Relaxed structures: Im-3m W(111) on P63/mmc YSF(0001)

3 cells of W(111) on 4 of YSF(0001), with [11-2] along [2-1-10]; the film is strained by +4.1% and +4.1% in the plane and −2.4% along its normal. The learned potential PET-MAD placed the film on the substrate, for up to three pairs of terminations. DFT then relaxed up to 6 Å on each side of the interface, with the rest of the substrate held and the rest of the film rigid, and the same atoms of each slab alone.

The interface (F24S24W39Y24), relaxed in r2SCAN+rVV10:
111
Lattice="-4.0266 6.9743 0 -4.0266 -6.9743 0 0 0 50.4" pbc="T T F"
F -6.25 -1.019 6.609
F -4.237 2.468 6.609
F -2.257 -3.344 6.681
F -0.243 0.143 6.681
Y -6.278 1.291 6.983
Y -4.265 4.778 6.983
S -6.051 1.169 9.493
S -4.038 4.656 9.493
S -4 -2.343 9.552
S -1.987 1.145 9.552
Y -5.984 -3.523 10.926
Y -3.971 -0.036 10.926
Y -2.066 -3.457 11.009
Y -0.053 0.03 11.009
S -4.027 -4.65 12.412
S -6.04 -1.162 12.412
S -2.013 -1.162 12.412
S -4.027 2.325 12.412
Y -4.027 -4.65 15.146
F -2.013 -3.487 15.146
F -4.027 -2.325 15.146
Y -6.04 -1.162 15.146
Y -2.013 -1.162 15.146
F -4.027 0 15.146
F 0 0 15.146
F -6.04 1.162 15.146
F -2.013 1.162 15.146
Y -4.027 2.325 15.146
F -2.013 3.487 15.146
F -4.027 4.65 15.146
S -4.027 -4.65 17.881
S -6.04 -1.162 17.881
S -2.013 -1.162 17.881
S -4.027 2.325 17.881
Y -2.013 -3.487 19.323
Y -4.027 0 19.323
Y 0 0 19.323
Y -2.013 3.487 19.323
S -4.027 -2.325 20.766
S -6.04 1.162 20.766
S -2.013 1.162 20.766
S -4.027 4.65 20.766
F -4.027 -4.65 23.5
F -2.013 -3.487 23.5
Y -4.027 -2.325 23.5
F -6.04 -1.162 23.5
F -2.013 -1.162 23.5
F -4.027 0 23.5
F 0 0 23.5
Y -6.04 1.162 23.5
Y -2.013 1.162 23.5
F -4.027 2.325 23.5
F -2.013 3.487 23.5
Y -4.027 4.65 23.5
S -3.969 -2.387 26.233
S -1.959 1.135 26.205
S -6.102 1.202 26.25
S -4.07 4.611 26.274
Y -4.05 0.008 27.544
Y -6.023 -3.505 27.637
Y -4.012 6.928 27.715
Y -6.039 3.45 27.813
S -5.946 -1.205 29.147
S -2.14 -1.083 29.105
S -3.928 2.285 29.13
S -4.109 -4.749 29.214
Y -2.132 1.231 31.045
Y -4.247 -1.789 31.332
F -5.696 -3.599 31.491
F -4.215 0.445 31.477
F -1.986 -1.028 31.789
F -3.241 -3.572 32.104
W -4.86 0.873 33.538
W -4.886 -3.88 33.57
W -0.815 -1.373 33.555
W -6.164 -1.443 34.278
W -2.177 0.927 34.343
W -6.167 3.217 34.291
W -3.503 -1.413 35.101
W -7.494 0.866 35.052
W -3.535 3.251 35.054
W -0.834 -1.419 36.037
W -4.859 0.89 36.036
W -4.858 -3.759 36.054
W -2.17 -3.757 36.881
W -6.202 -1.436 36.903
W -2.177 0.903 36.934
W -3.518 -6.081 37.758
W -3.52 -1.43 37.77
W -3.527 3.23 37.767
W -4.859 -3.751 38.684
W -0.832 -1.426 38.684
W -4.859 0.899 38.684
W -2.173 -3.752 39.601
W -6.2 -1.427 39.601
W -2.173 0.898 39.601
W -3.514 -6.078 40.476
W -3.514 -1.428 40.476
W -3.514 3.221 40.476
W -4.856 -3.754 41.359
W -0.829 -1.429 41.359
W -4.856 0.896 41.359
W -2.17 -3.757 42.341
W -6.197 -1.432 42.341
W -2.17 0.893 42.341
W -3.511 -6.08 43.07
W -3.511 -1.431 43.07
W -3.511 3.219 43.07
W -4.856 -3.756 43.779
W -0.83 -1.431 43.779
W -4.856 0.894 43.779

The strained slab of Im-3m W(111) alone (W39), relaxed in r2SCAN+rVV10:
39
Lattice="-4.0266 6.9743 0 -4.0266 -6.9743 0 0 0 24" pbc="T T F"
W -4.866 -3.755 6.917
W -0.839 -1.431 6.917
W -4.865 0.895 6.917
W -2.186 -3.755 7.622
W -6.212 -1.43 7.622
W -2.185 0.894 7.622
W -3.541 -6.08 8.308
W -3.541 -1.43 8.308
W -3.541 3.22 8.308
W -4.88 -3.755 9.339
W -0.854 -1.431 9.339
W -4.88 0.894 9.339
W -2.184 -3.755 10.193
W -6.21 -1.431 10.193
W -2.184 0.894 10.193
W -3.526 -6.081 11.066
W -3.526 -1.431 11.066
W -3.526 3.219 11.066
W -4.861 -3.756 11.992
W -0.834 -1.431 11.992
W -4.861 0.894 11.992
W -2.175 -3.757 12.909
W -6.202 -1.432 12.909
W -2.175 0.893 12.909
W -3.515 -6.083 13.785
W -3.515 -1.433 13.785
W -3.515 3.216 13.785
W -4.858 -3.759 14.667
W -0.831 -1.434 14.667
W -4.858 0.891 14.667
W -2.172 -3.762 15.649
W -6.198 -1.437 15.649
W -2.172 0.888 15.649
W -3.513 -6.085 16.378
W -3.513 -1.435 16.378
W -3.513 3.214 16.378
W -4.858 -3.761 17.087
W -0.832 -1.436 17.087
W -4.858 0.889 17.087
